Relaxed crystal structures

TeSe4 (Cc), relaxed in r2SCAN+rVV10:
{"group": "Cc", "cell": {"a": 14.875, "b": 4.848, "c": 10.166, "beta": 118.16}, "sites": [["Te", "4a", 0, 0.2113, 0], ["Se", "4a", 0.0759, 0.4427, 0.7489], ["Se", "4a", 0.1505, 0.1491, 0.651], ["Se", "4a", 0.356, 0.4712, 0.55], ["Se", "4a", 0.3942, 0.3041, 0.7844]]}
